Relaxed structures: Fm-3m ErAs(100) on P213 ZrOS(100)

2 cells of ErAs(100) on 1 of ZrOS(100), with [010] along [010]; the film is strained by −0.5% and −0.5% in the plane and +0.4% along its normal. The learned potential PET-MAD placed the film on the substrate, for up to three pairs of terminations. DFT then relaxed up to 6 Å on each side of the interface, with the rest of the substrate held and the rest of the film rigid, and the same atoms of each slab alone.

The interface (10 As, 10 Er, 14 O, 14 S and 14 Zr atoms), relaxed in r2SCAN+rVV10:
62
Lattice="5.708 0 0 0 5.708 0 0 0 46.08" pbc="T T F"
S 2.578 2.355 6.652
O 5.412 3.293 6.81
Zr 1.189 4.28 7.495
Zr 4.662 1.896 8.043
O 0.548 0.471 8.314
S 3.433 5.222 8.566
O 3.439 2.306 9.664
S 0.511 3.268 9.654
Zr 1.829 0.99 9.949
Zr 3.849 3.899 10.926
O 2.299 5.192 11.33
S 5.26 0.463 11.404
S 2.381 2.381 12.372
O 5.168 3.394 12.439
Zr 1.022 4.686 12.921
Zr 4.686 1.832 13.731
O 0.54 0.54 14.213
S 3.327 5.235 14.28
S 0.473 3.327 15.226
O 3.394 2.314 15.293
Zr 1.832 1.022 15.775
Zr 3.876 3.876 16.585
S 5.235 0.473 17.134
O 2.314 5.168 17.067
S 2.381 2.381 18.08
O 5.168 3.394 18.147
Zr 1.022 4.686 18.63
Zr 4.686 1.832 19.439
O 0.54 0.54 19.921
S 3.327 5.235 19.988
S 0.464 3.322 20.933
O 3.418 2.336 21.037
Zr 1.848 1.039 21.441
Zr 3.903 3.88 22.376
O 2.234 5.124 22.686
S 5.244 0.434 22.768
S 2.38 2.339 23.788
O 5.336 3.287 23.921
Zr 1.067 4.764 24.359
Zr 4.594 1.675 24.971
S 3.47 5.016 25.27
O 0.576 0.742 25.528
Er 1.052 1.266 27.612
As 0.949 4.096 27.593
As 3.898 1.515 27.696
Er 3.819 4.302 27.758
As 1.016 1.351 30.533
Er 0.999 4.217 30.513
Er 3.872 1.392 30.558
As 3.846 4.262 30.578
Er 1 1.382 33.408
As 3.854 1.382 33.408
As 1 4.236 33.408
Er 3.854 4.236 33.408
As 0.998 1.385 36.301
Er 3.853 1.384 36.334
Er 0.999 4.238 36.334
As 3.852 4.239 36.301
Er 0.996 1.385 39.139
Er 3.85 4.239 39.139
As 3.852 1.386 39.291
As 0.998 4.24 39.291

The strained slab of Fm-3m ErAs(100) alone (10 As and 10 Er atoms), relaxed in r2SCAN+rVV10:
20
Lattice="5.708 0 0 0 5.708 0 0 0 25.6" pbc="T T F"
As 3.947 1.413 7.005
As 1.093 4.267 7.005
Er 1.093 1.413 7.17
Er 3.947 4.267 7.17
Er 3.947 1.413 9.92
Er 1.093 4.267 9.92
As 1.093 1.413 9.95
As 3.947 4.267 9.95
Er 1.093 1.413 12.8
As 3.947 1.413 12.8
As 1.093 4.267 12.8
Er 3.947 4.267 12.8
As 1.092 1.416 15.693
Er 3.946 1.415 15.725
Er 1.092 4.269 15.725
As 3.946 4.27 15.693
Er 1.09 1.416 18.53
Er 3.944 4.27 18.53
As 3.945 1.417 18.682
As 1.091 4.271 18.682

The interface (10 As, 10 Er, 14 O, 14 S and 14 Zr atoms), relaxed in r2SCAN+rVV10:
62
Lattice="5.708 0 0 0 5.708 0 0 0 46.08" pbc="T T F"
O 0.837 0.576 6.773
Zr 4.854 1.415 6.942
S 3.427 5.129 6.872
O 3.295 2.33 7.922
S 0.43 3.29 7.879
Zr 1.885 0.961 8.412
Zr 3.895 3.849 9.186
S 5.213 0.503 9.636
O 2.337 5.128 9.711
S 2.393 2.365 10.732
O 5.17 3.416 10.781
Zr 1.05 4.66 11.249
Zr 4.686 1.832 12.038
O 0.54 0.54 12.52
S 3.327 5.235 12.588
S 0.473 3.327 13.533
O 3.394 2.314 13.601
Zr 1.832 1.022 14.083
Zr 3.876 3.876 14.892
S 5.235 0.473 15.441
O 2.314 5.168 15.374
S 2.381 2.381 16.387
O 5.168 3.394 16.454
Zr 1.022 4.686 16.937
Zr 4.686 1.832 17.746
O 0.54 0.54 18.228
S 3.327 5.235 18.296
S 0.473 3.327 19.241
O 3.394 2.314 19.308
Zr 1.832 1.022 19.791
Zr 3.909 3.873 20.615
O 2.303 5.126 21.009
S 5.232 0.482 21.121
S 2.386 2.349 22.167
O 5.189 3.384 22.186
Zr 1.047 4.706 22.604
Zr 4.675 1.835 23.483
O 0.426 0.518 23.907
S 3.258 5.218 23.897
S 0.669 3.445 24.943
Zr 1.913 1.294 25.073
O 3.789 1.919 25.357
Er 4.222 1.433 27.536
As 1.35 1.242 27.648
Er 1.281 4.13 27.624
As 4.143 4.283 27.659
Er 1.331 1.322 30.541
As 4.181 1.351 30.477
As 1.314 4.165 30.483
Er 4.174 4.193 30.474
As 1.317 1.328 33.357
Er 4.171 1.328 33.357
Er 1.317 4.182 33.357
As 4.171 4.182 33.357
Er 1.316 1.33 36.283
As 4.169 1.331 36.251
As 1.315 4.185 36.251
Er 4.17 4.184 36.283
Er 4.167 1.332 39.088
Er 1.313 4.186 39.088
As 1.315 1.332 39.24
As 4.169 4.186 39.24

The interface (10 As, 10 Er, 14 O, 14 S and 14 Zr atoms), relaxed in r2SCAN+rVV10:
62
Lattice="5.708 0 0 0 5.708 0 0 0 48" pbc="T T F"
S 5.55 0.614 6.914
O 5.296 3.346 7.932
Zr 0.767 4.808 8.465
Zr 4.797 1.88 9.092
S 3.228 5.301 9.445
O 0.475 0.588 9.821
O 3.336 2.386 10.564
S 0.463 3.357 10.725
Zr 1.879 1.055 11.217
Zr 3.884 3.859 11.958
O 2.33 5.158 12.441
S 5.209 0.477 12.558
S 2.381 2.381 13.475
O 5.168 3.394 13.542
Zr 1.022 4.686 14.024
Zr 4.686 1.832 14.833
O 0.54 0.54 15.316
S 3.327 5.235 15.383
S 0.473 3.327 16.328
O 3.394 2.314 16.396
Zr 1.832 1.022 16.878
Zr 3.876 3.876 17.687
S 5.235 0.473 18.237
O 2.314 5.168 18.169
S 2.381 2.381 19.183
O 5.168 3.394 19.25
Zr 1.022 4.686 19.732
Zr 4.686 1.832 20.541
O 0.54 0.54 21.023
S 3.327 5.235 21.091
O 3.36 2.316 22.066
S 0.471 3.333 22.054
Zr 1.826 1.007 22.607
Zr 3.821 3.86 23.362
S 5.204 0.54 23.906
O 2.321 5.175 23.95
S 2.413 2.333 24.913
O 5.065 3.398 24.93
Zr 0.853 4.62 25.343
Zr 4.771 1.805 26.383
O 5.527 0.049 26.802
S 0.908 3.146 27.338
Er 5.057 4.941 29.045
As 4.656 2.049 29.307
As 2.184 5.087 29.379
Er 1.943 2.152 29.524
As 4.879 5.009 32.133
Er 4.83 2.159 32.206
Er 2.004 5.018 32.201
As 1.966 2.176 32.266
Er 1.991 2.175 35.066
As 4.845 2.175 35.066
As 1.991 5.029 35.066
Er 4.845 5.029 35.066
As 1.989 2.179 37.959
Er 4.844 2.177 37.992
Er 1.99 5.031 37.992
As 4.843 5.033 37.959
Er 1.987 2.179 40.797
Er 4.841 5.033 40.797
As 4.843 2.18 40.949
As 1.989 5.034 40.949
